Relaxed structures from a DFT study of the threading mixed (a+c) dislocation in ZnO (P63mc)

They can include metastable forms and reference structures, such as a clean host or a free molecule. Learned potentials proposed many of the starting structures, and made any amorphous part.

A clean dipole's atoms and cell (168 O and 168 Zn atoms), relaxed in r2SCAN:
336
Lattice="19.1203 -19.5805 1.8165 19.4021 19.5805 -2.94 0 0 5.2113" pbc="T T T"
O 23.569 14.821 -2.308
Zn 25.22 10.223 -1.957
O 18.81 12.099 -1.792
O 12.41 12.178 -1.663
Zn 23.632 12.961 -1.713
O 20.545 14.876 -1.731
O 15.64 12.139 -1.64
Zn 22.025 10.207 -1.519
O 17.436 14.941 -1.506
Zn 20.444 7.462 -1.297
O 19.485 17.734 -1.26
Zn 18.813 10.232 -1.206
Zn 20.466 12.987 -1.249
Zn 22.184 15.74 -1.17
O 31.35 4.76 -1.054
Zn 10.756 7.478 -1.133
Zn 17.254 7.454 -1.089
Zn 12.346 10.286 -1.088
Zn 15.599 10.259 -1.064
Zn 34.142 0.897 -1.009
Zn 37.341 0.895 -1.037
Zn 19.006 4.661 -1.021
Zn 14.024 7.481 -1.038
Zn 17.272 13.048 -1.013
Zn 14.037 13.062 -0.963
Zn 30.922 0.918 -0.95
Zn 27.706 1.304 -0.944
Zn 15.808 4.678 -0.925
Zn 19.061 15.847 -0.858
Zn 15.853 15.851 -0.757
O 29.886 7.514 -0.67
Zn 32.952 3.685 -0.636
O 28.161 4.778 -0.577
Zn 22.842 -0.871 -0.524
Zn 29.843 3.752 -0.37
O 28.322 10.276 -0.444
Zn 31.547 6.543 -0.257
O 26.769 -4.403 -0.169
O 26.708 7.525 -0.208
Zn 4.949 0.538 -0.141
Zn 24.939 -3.568 -0.007
O 25.13 10.276 0.009
Zn 1.99 0.844 0.073
O 25.154 4.742 0.119
Zn 28.392 6.59 0.168
O 30.062 -4.546 0.255
O 23.552 7.504 0.284
O 23.547 13.061 0.255
Zn 26.637 -6.324 0.415
O 33.345 -4.617 0.36
Zn 26.817 9.366 0.426
O 21.952 10.271 0.449
Zn 28.209 -9.264 0.549
Zn 26.857 3.945 0.526
O 5.984 4.403 0.465
O 32.191 -1.824 0.644
O 35.4 -1.839 0.631
Zn 4.16 3.546 0.626
O 7.544 7.387 0.623
Zn 25.23 12.121 0.63
Zn 7.401 -6.579 0.69
Zn 29.887 -6.469 0.732
O 28.981 -1.714 0.662
O 22.107 4.698 0.692
Zn 25.233 6.605 0.703
O 20.401 7.477 0.669
O 20.39 13.067 0.721
Zn 28.394 -3.62 0.835
O 18.771 10.271 0.764
O 22.051 15.886 0.799
O 37.368 0.962 0.943
O 9.285 4.584 0.91
O 10.786 7.474 0.859
O 14.034 7.478 0.943
O 17.243 7.459 0.884
Zn 23.629 9.356 0.886
O 12.363 10.305 0.896
O 15.587 10.286 0.913
Zn 23.742 14.89 0.94
Zn 5.867 -3.971 1.034
Zn 31.712 -3.72 1.033
O 30.938 1.028 1.039
O 34.16 0.968 0.975
O 27.739 1.379 1.036
O 24.143 1.958 0.995
O 19.009 4.643 0.951
O 12.579 4.666 1.047
O 14.032 13.107 1.018
O 17.23 13.105 0.962
O 20.977 1.831 1.135
O 15.821 4.657 1.054
Zn 22.055 12.106 1.111
O 18.983 15.936 1.116
O 25.78 -0.581 1.215
O 17.772 1.839 1.229
Zn 23.757 3.846 1.244
Zn 22.062 6.584 1.185
O 15.817 15.924 1.225
Zn 37.027 -0.947 1.339
O 8.118 1.73 1.272
O 11.342 1.861 1.261
O 14.559 1.87 1.265
O 32.95 3.765 1.343
Zn 20.423 9.339 1.263
O 22.86 -0.946 1.449
Zn 30.637 -0.899 1.406
Zn 33.811 -0.94 1.376
Zn 9.149 6.505 1.405
Zn 10.711 9.37 1.445
O 3.252 -1.967 1.548
O 16.484 -0.954 1.488
O 19.689 -0.977 1.468
O 13.268 -0.937 1.532
Zn 7.615 3.646 1.469
Zn 18.874 6.528 1.47
Zn 17.206 9.325 1.486
Zn 13.969 9.355 1.544
Zn 18.848 12.102 1.451
Zn 20.579 14.847 1.515
O 6.861 -1.348 1.618
O 10.047 -0.992 1.607
Zn 27.665 -0.628 1.584
Zn 20.632 3.721 1.568
O 29.78 3.889 1.591
Zn 15.649 6.544 1.589
Zn 12.402 6.565 1.57
Zn 15.643 12.13 1.594
Zn 12.385 12.166 1.562
O 15.123 -14.886 1.711
O 18.374 -14.91 1.687
O 18.423 -3.776 1.707
O 15.185 -3.744 1.733
Zn 35.781 1.856 1.689
Zn 17.437 3.727 1.708
Zn 10.936 3.76 1.686
Zn 14.203 3.76 1.744
O 31.506 6.598 1.711
Zn 17.431 14.907 1.731
O 21.704 -14.984 1.821
O 21.69 -3.776 1.774
O 4.906 0.567 1.811
Zn 22.638 0.979 1.823
Zn 25.864 1.464 1.817
Zn 32.583 1.864 1.753
O 20.205 -12.167 1.909
O 16.927 -12.127 1.862
O 18.617 -9.362 1.921
O 16.949 -6.556 1.864
O 20.2 -6.576 1.896
O 11.979 -3.739 1.855
Zn 19.396 0.927 1.907
Zn 29.399 1.978 1.854
O 13.702 -12.091 1.976
O 21.881 -9.369 2.03
O 15.368 -9.328 1.958
O 13.714 -6.537 1.962
O 25.021 -3.67 1.996
O 2.009 0.928 2.045
Zn 9.78 0.931 2.004
Zn 16.171 0.943 1.955
Zn 12.96 0.966 1.978
Zn 19.446 17.674 1.968
O 23.495 -12.222 2.121
O 12.139 -9.328 2.147
O 23.45 -6.502 2.069
O 8.816 -3.873 2.124
O 28.301 6.554 2.133
Zn 16.748 -15.891 2.218
Zn 19.992 -15.909 2.249
O 10.511 -6.574 2.209
Zn 18.092 -1.878 2.183
Zn 21.302 -1.869 2.193
Zn 14.885 -1.848 2.214
Zn 24.543 -1.736 2.163
Zn 6.789 0.639 2.18
Zn 31.446 4.699 2.19
O 25.086 -9.282 2.268
Zn 11.691 -1.838 2.3
Zn 18.545 -13.094 2.445
O 26.692 -6.321 2.418
Zn 16.805 -4.663 2.398
Zn 20.05 -4.673 2.415
Zn 8.519 -1.956 2.414
Zn 4.984 -1.496 2.39
Zn 1.745 -1 2.388
O 26.659 3.675 2.378
O 26.73 9.316 2.392
Zn 15.325 -13.084 2.479
Zn 16.991 -10.279 2.543
O 28.251 -9.245 2.545
Zn 18.567 -7.481 2.519
Zn 13.61 -4.645 2.486
Zn 21.793 -13.149 2.569
Zn 20.228 -10.303 2.574
Zn 15.349 -7.457 2.562
Zn 21.819 -7.471 2.613
Zn 23.347 -4.578 2.562
O 4.249 3.65 2.631
Zn 29.978 7.476 2.574
O 25.123 12.059 2.596
Zn 13.791 -10.257 2.664
Zn 23.465 -10.327 2.748
Zn 12.172 -7.464 2.747
O 7.302 -6.527 2.654
O 29.921 -6.428 2.722
Zn 10.486 -4.682 2.707
Zn 28.318 4.665 2.68
O 25.143 6.515 2.672
O 28.458 -3.542 2.842
Zn 3.689 1.724 2.773
Zn 28.405 10.254 2.801
Zn 25.026 -13.256 2.88
Zn 10.594 -10.23 2.944
Zn 25.054 -7.374 2.854
O 5.672 -3.668 2.881
O 23.544 9.289 2.853
Zn 26.626 -10.287 3.026
Zn 26.655 -4.4 3.011
O 31.718 -3.652 3.024
Zn 26.816 7.474 3.038
Zn 8.986 -7.443 3.088
O 21.959 12.058 3.077
Zn 28.223 -7.352 3.175
Zn 7.345 -4.636 3.197
O 23.617 3.709 3.208
O 21.975 6.509 3.154
O 20.354 9.292 3.232
O 36.957 -0.859 3.321
O 33.764 -0.861 3.356
O 30.596 -0.826 3.383
Zn 25.322 4.681 3.368
O 9.195 6.468 3.395
O 18.814 6.472 3.443
O 10.745 9.35 3.434
Zn 30.024 -4.6 3.464
O 27.586 -0.574 3.545
O 7.692 3.573 3.477
O 20.544 3.64 3.541
Zn 23.651 7.457 3.53
O 13.97 9.34 3.523
O 17.173 9.3 3.46
Zn 33.329 -4.659 3.586
Zn 5.877 4.403 3.646
O 12.411 6.528 3.553
O 15.622 6.503 3.567
O 32.531 1.939 3.732
O 35.733 1.927 3.668
O 10.955 3.7 3.676
O 14.182 3.703 3.727
O 17.383 3.663 3.686
O 22.547 0.887 3.81
O 25.776 1.327 3.781
O 29.401 2.106 3.831
Zn 7.488 7.381 3.832
Zn 32.17 -1.897 3.868
Zn 35.371 -1.894 3.858
Zn 28.965 -1.849 3.872
O 16.121 0.878 3.935
O 19.325 0.852 3.888
Zn 22.141 4.725 3.94
O 9.749 0.864 3.982
O 12.927 0.9 3.958
O 6.715 0.6 4.143
Zn 9.251 4.631 4.117
O 16.768 -15.824 4.202
O 20.036 -15.83 4.24
O 14.838 -1.905 4.192
O 18.05 -1.934 4.162
O 21.266 -1.937 4.172
O 24.466 -1.882 4.156
Zn 24.063 2.079 4.236
O 11.639 -1.906 4.277
Zn 12.561 4.696 4.27
O 18.56 -13.042 4.425
O 16.766 -4.694 4.376
O 20.034 -4.703 4.402
O 8.513 -2.081 4.389
O 4.9 -1.338 4.361
O 1.652 -0.897 4.378
Zn 20.94 1.882 4.366
O 15.316 -13.03 4.455
O 16.981 -10.252 4.52
O 15.31 -7.461 4.535
O 18.558 -7.482 4.501
O 13.545 -4.685 4.458
Zn 25.823 -0.553 4.471
Zn 8.107 1.862 4.482
Zn 11.328 1.922 4.486
Zn 14.538 1.908 4.494
Zn 17.745 1.875 4.459
Zn 19.58 -17.737 4.624
O 21.833 -13.106 4.558
O 20.245 -10.28 4.559
O 13.751 -10.233 4.634
O 21.843 -7.476 4.606
O 23.365 -4.622 4.563
O 23.508 -10.32 4.746
O 12.101 -7.481 4.714
O 10.388 -4.743 4.672
Zn 16.463 -0.911 4.718
Zn 19.661 -0.926 4.7
Zn 3.173 -2.088 4.787
Zn 10.034 -0.896 4.833
Zn 13.255 -0.881 4.761
O 3.605 1.878 4.763
Zn 18.402 -14.95 4.915
Zn 15.182 -14.932 4.947
O 25.088 -13.254 4.884
O 10.524 -10.242 4.912
O 25.119 -7.386 4.857
Zn 18.4 -3.729 4.934
Zn 6.831 -1.279 4.857
Zn 21.695 -15.034 5.033
O 26.679 -10.307 5.023
Zn 15.177 -3.697 4.964
Zn 21.648 -3.71 4.995
Zn 20.192 -12.176 5.132
Zn 16.951 -12.136 5.096
O 8.893 -7.494 5.055
Zn 16.947 -6.52 5.097
Zn 20.178 -6.538 5.125
Zn 11.992 -3.672 5.091
Zn 13.763 -12.105 5.218
Zn 15.394 -9.311 5.195
Zn 18.614 -9.345 5.152
O 28.283 -7.361 5.174
Zn 13.735 -6.498 5.199
O 7.196 -4.759 5.15
Zn 23.44 -12.226 5.331
Zn 21.85 -9.353 5.252
Zn 23.408 -6.466 5.292
Zn 12.192 -9.318 5.39
Zn 8.885 -3.747 5.379
Zn 25.043 -9.279 5.483
Zn 10.563 -6.532 5.455
O 19.539 -17.658 6.604

A clean dipole's atoms and cell (168 O and 168 Zn atoms), relaxed in r2SCAN:
336
Lattice="19.4027 -19.5802 2.2735 19.1196 19.5802 -3.3976 0 0 5.2113" pbc="T T T"
O 21.894 9.297 -1.962
O 17.093 12.11 -2.017
O 23.55 12.124 -1.991
O 15.591 14.999 -1.966
O 20.341 12.105 -1.932
Zn 28.362 7.477 -1.764
O 18.885 14.917 -1.829
O 22.128 14.926 -1.822
Zn 13.813 10.29 -1.665
Zn 26.73 10.244 -1.612
O 17.649 17.722 -1.615
O 20.866 17.713 -1.611
Zn 15.41 7.355 -1.516
Zn 15.455 13.078 -1.47
Zn 26.885 4.736 -1.36
Zn 25.155 7.481 -1.424
Zn 17.018 10.214 -1.43
Zn 23.513 10.258 -1.389
Zn 25.181 13.055 -1.406
Zn 18.691 7.418 -1.313
Zn 21.95 7.453 -1.281
Zn 20.276 10.228 -1.332
Zn 18.709 13.018 -1.306
Zn 21.956 13.039 -1.286
Zn 17.243 15.823 -1.19
Zn 20.515 4.662 -1.105
Zn 23.738 4.676 -1.144
Zn 20.51 15.823 -1.132
Zn 35.743 0.898 -0.981
Zn 32.54 1.281 -0.957
Zn 28.882 2.091 -1.027
Zn 25.752 1.909 -0.907
Zn 19.266 18.617 -0.898
Zn 19.357 1.9 -0.822
Zn 22.558 1.896 -0.833
Zn 30.658 -0.536 -0.744
O 32.905 4.762 -0.665
Zn 21.328 -0.894 -0.488
Zn 24.527 -0.892 -0.516
Zn 27.699 -0.841 -0.529
O 8.453 1.94 -0.518
O 11.653 1.885 -0.534
Zn 34.594 3.75 -0.435
O 7.221 4.706 -0.289
Zn 26.581 -3.669 -0.17
Zn 13.009 0.556 -0.219
O 31.693 -4.4 -0.137
O 10.552 4.625 -0.128
O 9.03 7.479 -0.086
Zn 29.869 -3.543 0.024
Zn 3.649 0.914 0.028
Zn 6.848 0.929 0.01
Zn 10.028 0.874 -0.003
O 29.876 4.761 0.029
O 10.694 10.322 0.054
Zn 28.382 -6.429 0.151
Zn 17.029 -3.75 0.151
Zn 5.586 3.732 0.243
O 12.306 7.388 0.166
O 28.266 7.525 0.201
Zn 8.834 3.712 0.305
O 13.866 10.31 0.331
Zn 31.576 3.973 0.431
O 13.956 4.405 0.351
Zn 7.364 6.541 0.434
O 26.661 10.291 0.356
Zn 31.615 -6.322 0.461
Zn 12.126 3.571 0.514
O 15.469 7.363 0.483
O 25.116 7.484 0.545
O 15.502 13.115 0.52
O 12.339 -4.739 0.64
O 26.851 4.706 0.606
Zn 10.595 6.469 0.601
Zn 29.939 6.622 0.623
O 17.052 10.233 0.559
O 20.277 10.243 0.648
O 23.48 10.282 0.584
O 25.12 13.111 0.568
Zn 15.578 -6.587 0.689
O 33.827 -1.728 0.669
O 18.717 7.405 0.674
O 21.947 7.444 0.696
O 18.717 13.054 0.678
O 21.929 13.08 0.691
O 10.739 -7.501 0.806
O 17.248 4.549 0.775
O 23.743 4.642 0.831
Zn 12.23 9.282 0.792
Zn 28.331 9.376 0.817
O 17.262 15.883 0.8
Zn 33.324 -3.643 0.867
O 28.961 1.969 0.945
O 20.532 4.62 0.881
Zn 13.823 6.326 0.935
O 20.489 15.88 0.851
Zn 14.043 -3.942 1.046
O 35.756 0.995 1.004
O 32.57 1.35 1.015
Zn 13.795 12.202 0.957
O 25.792 1.849 1.077
Zn 26.772 6.596 1.088
Zn 15.396 9.267 1.069
Zn 25.12 9.351 1.13
O 19.233 18.683 1.081
O 7.588 -7.475 1.191
Zn 12.419 -6.602 1.225
O 9.293 -4.695 1.214
O 30.615 -0.565 1.208
O 16.168 1.718 1.184
O 19.377 1.827 1.164
O 22.586 1.842 1.151
Zn 28.491 3.843 1.167
Zn 18.652 9.297 1.248
Zn 17.062 12.105 1.203
Zn 23.561 12.129 1.247
Zn 15.558 14.952 1.242
Zn 17.073 6.471 1.253
Zn 23.578 6.535 1.324
Zn 21.905 9.324 1.272
Zn 20.331 12.102 1.298
Zn 10.816 -9.354 1.408
O 27.718 -0.926 1.442
Zn 35.489 -0.929 1.401
Zn 15.581 3.624 1.356
Zn 20.344 6.521 1.374
Zn 18.868 14.887 1.394
Zn 22.115 14.906 1.41
O 6.195 -4.64 1.472
O 11.33 -1.955 1.517
O 21.347 -0.966 1.496
O 24.554 -0.959 1.464
Zn 25.368 3.736 1.478
O 34.524 3.875 1.521
O 14.926 -1.376 1.557
O 18.124 -1.025 1.56
Zn 32.498 -0.637 1.578
Zn 18.898 3.722 1.554
Zn 22.16 3.731 1.579
Zn 17.635 17.661 1.61
Zn 20.845 17.675 1.617
Zn 9.248 -6.581 1.707
O 8.164 -1.828 1.657
O 12.967 0.584 1.737
Zn 10.943 -3.844 1.765
O 23.357 -3.754 1.783
O 26.625 -3.748 1.821
O 4.959 -1.836 1.75
Zn 27.454 1.002 1.785
Zn 30.693 1.498 1.787
Zn 34.228 1.958 1.811
O 20.136 -3.763 1.864
Zn 17.824 0.901 1.927
Zn 20.998 0.942 1.897
Zn 24.213 0.949 1.859
O 20.135 -14.893 2.041
O 23.355 -14.883 1.959
O 21.905 -6.548 2.036
O 25.149 -6.536 2.007
O 29.958 -3.648 2.029
O 10.046 0.949 1.97
O 3.671 0.957 2.009
O 6.876 0.98 1.989
O 21.899 -12.116 2.117
O 25.148 -12.095 2.083
O 23.57 -9.325 2.102
O 26.834 -9.297 2.141
O 28.422 -6.472 2.139
O 16.966 -3.886 2.112
Zn 7.819 -3.718 2.09
Zn 14.852 0.631 2.106
O 20.34 -9.344 2.215
O 18.692 -6.595 2.232
Zn 4.623 -3.724 2.23
Zn 22.967 -1.853 2.21
Zn 26.169 -1.841 2.205
Zn 29.398 -1.721 2.171
O 5.61 3.779 2.228
Zn 19.844 -18.696 2.344
O 16.977 -14.835 2.255
O 18.69 -12.097 2.296
Zn 19.769 -1.861 2.274
Zn 13.051 -1.461 2.339
Zn 9.825 -0.977 2.344
O 31.381 3.67 2.278
O 8.876 3.779 2.295
Zn 16.586 -1.976 2.375
Zn 6.583 -0.924 2.428
O 7.386 6.579 2.417
Zn 21.766 -15.881 2.547
O 17.112 -9.336 2.493
O 31.677 -6.323 2.466
Zn 21.77 -4.646 2.528
Zn 24.991 -4.628 2.496
Zn 3.357 -0.94 2.476
O 12.208 3.673 2.517
O 15.482 -12.084 2.637
Zn 28.284 -4.544 2.614
Zn 33.054 4.639 2.593
O 10.637 6.504 2.589
O 29.853 6.522 2.591
Zn 18.581 -15.905 2.674
Zn 23.536 -13.057 2.68
Zn 25.203 -10.232 2.734
Zn 23.54 -7.442 2.678
Zn 26.781 -7.402 2.714
O 15.487 -6.551 2.654
Zn 18.632 -4.696 2.711
Zn 11.73 1.739 2.685
Zn 2.071 1.851 2.735
Zn 5.279 1.881 2.704
Zn 8.489 1.872 2.714
Zn 20.324 -13.079 2.782
Zn 21.983 -10.267 2.777
Zn 28.44 -10.224 2.834
Zn 20.351 -7.473 2.799
O 12.273 9.284 2.788
O 28.258 9.312 2.785
O 13.917 -9.313 2.914
Zn 30.029 -7.352 2.912
O 13.845 -3.672 2.898
O 33.401 -3.571 2.875
Zn 7.237 4.676 2.936
O 13.878 6.324 2.939
Zn 17.152 -13.045 3.038
Zn 18.781 -10.259 2.972
Zn 31.586 -4.4 3.044
O 13.851 12.196 2.959
O 12.31 -12.056 3.118
Zn 17.164 -7.473 3.095
O 28.357 3.697 3.136
Zn 10.533 4.581 3.083
O 26.696 6.515 3.057
Zn 9.005 7.474 3.133
O 15.437 9.248 3.065
O 25.078 9.312 3.1
O 12.33 -6.512 3.193
Zn 15.504 -4.662 3.2
O 17.108 6.431 3.243
O 18.67 9.278 3.232
Zn 15.592 -10.251 3.323
Zn 30.049 4.693 3.276
O 23.536 6.477 3.299
Zn 10.652 10.33 3.268
O 10.731 -9.287 3.375
O 35.459 -0.861 3.379
O 15.645 3.545 3.363
O 20.338 6.476 3.355
Zn 12.24 7.377 3.374
Zn 13.99 -12.999 3.484
O 32.424 -0.598 3.541
O 25.29 3.647 3.453
O 18.905 3.655 3.544
Zn 13.841 4.402 3.531
Zn 14.003 -7.471 3.56
O 22.123 3.659 3.561
O 9.162 -6.506 3.676
O 10.803 -3.707 3.73
Zn 12.407 -10.22 3.777
O 24.143 0.861 3.841
O 27.361 0.899 3.775
O 30.609 1.341 3.758
O 34.222 2.083 3.786
Zn 12.509 -4.679 3.889
Zn 33.816 -1.86 3.879
O 17.782 0.829 3.904
O 20.95 0.863 3.877
Zn 17.21 4.603 3.984
Zn 10.838 -7.454 4.052
O 7.731 -3.637 4.062
O 14.773 0.577 4.066
O 4.57 -3.66 4.208
O 22.92 -1.924 4.189
O 26.128 -1.92 4.184
O 29.314 -1.876 4.161
O 19.857 -18.641 4.327
O 19.718 -1.936 4.253
O 12.963 -1.325 4.303
O 9.734 -0.884 4.331
Zn 7.631 -7.459 4.436
O 16.587 -2.103 4.352
O 6.512 -0.848 4.409
Zn 16.152 1.852 4.393
O 21.774 -15.834 4.527
Zn 9.327 -4.722 4.461
O 21.711 -4.692 4.503
O 24.962 -4.668 4.48
O 3.308 -0.875 4.456
O 18.568 -15.838 4.65
O 28.292 -4.594 4.613
O 23.538 -13.021 4.658
O 25.206 -10.216 4.715
O 23.516 -7.451 4.655
O 26.794 -7.41 4.702
O 18.536 -4.758 4.678
Zn 6.193 -4.658 4.712
O 2.024 1.908 4.713
O 5.236 1.937 4.683
O 20.303 -13.04 4.756
O 21.957 -10.249 4.751
O 28.47 -10.209 4.823
O 20.291 -7.487 4.768
Zn 11.25 -2.077 4.758
Zn 14.893 -1.3 4.789
Zn 18.109 -0.915 4.782
O 18.728 -10.25 4.94
O 30.084 -7.355 4.914
Zn 8.127 -1.879 4.887
O 17.099 -13.003 5.003
Zn 23.336 -3.688 5.01
Zn 4.932 -1.872 4.98
Zn 18.28 -17.74 5.095
O 17.072 -7.511 5.062
Zn 20.138 -3.682 5.097
Zn 23.394 -14.915 5.192
Zn 25.134 -6.484 5.237
O 15.346 -4.775 5.155
Zn 20.199 -14.932 5.28
Zn 25.156 -12.097 5.313
O 15.509 -10.273 5.289
Zn 23.58 -9.298 5.337
Zn 21.914 -6.494 5.272
O 13.89 -13.05 5.448
Zn 21.938 -12.12 5.355
Zn 26.817 -9.275 5.367
Zn 17.076 -14.895 5.501
Zn 18.761 -12.114 5.54
Zn 20.38 -9.32 5.457
O 13.895 -7.522 5.525
Zn 18.733 -6.541 5.476
O 12.317 -10.273 5.742
Zn 17.182 -9.348 5.737
Zn 15.575 -12.135 5.882
Zn 14.004 -9.363 6.159
Zn 12.416 -12.118 6.364
O 18.228 -17.672 7.071
